Relaxed structures from a DFT study of these cases:
- solid Al2(C12H18N2O2)(Me)4 (C12H18N2O2 has SMILES CC([O-])=CC(C)=NCCN=C(C)C=C(C)[O-]); molecular crystal, 1 formula unit per primitive cell
- gaseous Al2(C12H18N2O2)(Me)4 (C12H18N2O2 has SMILES CC([O-])=CC(C)=NCCN=C(C)C=C(C)[O-]); 1 formula unit per primitive cell

They can include metastable forms, forms that only their symmetry keeps from distorting, and reference structures, such as a clean host or a free molecule. Many lattices were held, and may come from another functional.

The crystal (AlC8H15NO), relaxed in rev-vdW-DF2 with the lattice free:
{"group": "P-1", "cell": {"a": 5.721, "b": 8.481, "c": 10.761, "alpha": 67.9, "beta": 80.86, "gamma": 71.91}, "sites": [["Al", "2i", 0.3245, 0.3643, 0.7974], ["C", "2i", 0.0145, 0.3313, 0.3603], ["C", "2i", 0.067, 0.7815, 0.6777], ["C", "2i", 0.197, 0.2047, 0.9629], ["C", "2i", 0.2111, 0.2612, 0.4593], ["C", "2i", 0.2528, 0.7295, 0.7704], ["C", "2i", 0.3149, 0.8755, 0.7943], ["C", "2i", 0.3812, 0.7353, 0.3019], ["C", "2i", 0.4422, 0.4852, 0.0721], ["H", "2i", 0.0206, 0.0769, 0.3661], ["H", "2i", 0.0785, 0.141, 0.9374], ["H", "2i", 0.0821, 0.2783, 0.0268], ["H", "2i", 0.1347, 0.301, 0.5473], ["H", "2i", 0.1864, 0.0039, 0.7444], ["H", "2i", 0.2148, 0.7897, 0.2429], ["H", "2i", 0.283, 0.1164, 0.4917], ["H", "2i", 0.3045, 0.6082, 0.075], ["H", "2i", 0.3075, 0.8552, 0.9018], ["H", "2i", 0.3396, 0.0963, 0.0265], ["H", "2i", 0.3408, 0.6348, 0.3972], ["H", "2i", 0.3416, 0.3842, 0.0995], ["H", "2i", 0.363, 0.3226, 0.4154], ["H", "2i", 0.4037, 0.8444, 0.3272], ["H", "2i", 0.4962, 0.1189, 0.2451], ["N", "2i", 0.3718, 0.5613, 0.8314], ["O", "2i", 0.0719, 0.4963, 0.6857]]}

A free molecule (2 Al, 16 C, 30 H, 2 N and 2 O atoms), relaxed in rev-vdW-DF2:
52
pbc="F F F"
H 0.072 3.095 -3.776
H -0.072 -3.095 3.776
H -3.17 3.581 -4.847
H -1.595 4.432 -4.726
H -2.928 4.79 -3.58
H 3.17 -3.581 4.847
H 1.595 -4.432 4.726
H 2.928 -4.79 3.58
H 1.521 0.229 -2.97
H 1.919 1.195 -1.542
H 1.856 1.967 -3.146
H -1.521 -0.229 2.97
H -1.919 -1.195 1.542
H -1.856 -1.967 3.146
H 0.612 -0.741 -1.205
H -0.999 -1.038 -0.54
H -0.612 0.741 1.205
H 0.999 1.038 0.54
H -4.799 -0.328 -1.698
H -3.638 -1.291 -0.786
H -3.386 -1.01 -2.521
H -4.018 2.498 0.576
H -2.285 2.793 0.78
H -3.027 1.308 1.417
H 4.799 0.328 1.698
H 3.638 1.291 0.786
H 3.386 1.01 2.521
H 4.018 -2.498 -0.576
H 2.285 -2.793 -0.78
H 3.027 -1.308 -1.417
O -2.913 2.361 -2.514
O 2.913 -2.361 2.514
C -0.626 2.561 -3.133
C 0.626 -2.561 3.133
C -1.965 2.92 -3.214
C 1.965 -2.92 3.214
C -0.086 1.519 -2.327
C 0.086 -1.519 2.327
N -0.83 0.814 -1.484
N 0.83 -0.814 1.484
C -2.423 3.997 -4.153
C 2.423 -3.997 4.153
C 1.382 1.217 -2.502
C -1.382 -1.217 2.502
C -0.232 -0.258 -0.69
C 0.232 0.258 0.69
C -3.72 -0.532 -1.584
C -3.029 2.007 0.563
C 3.72 0.532 1.584
C 3.029 -2.007 -0.563
Al -2.734 1.129 -1.184
Al 2.734 -1.129 1.184
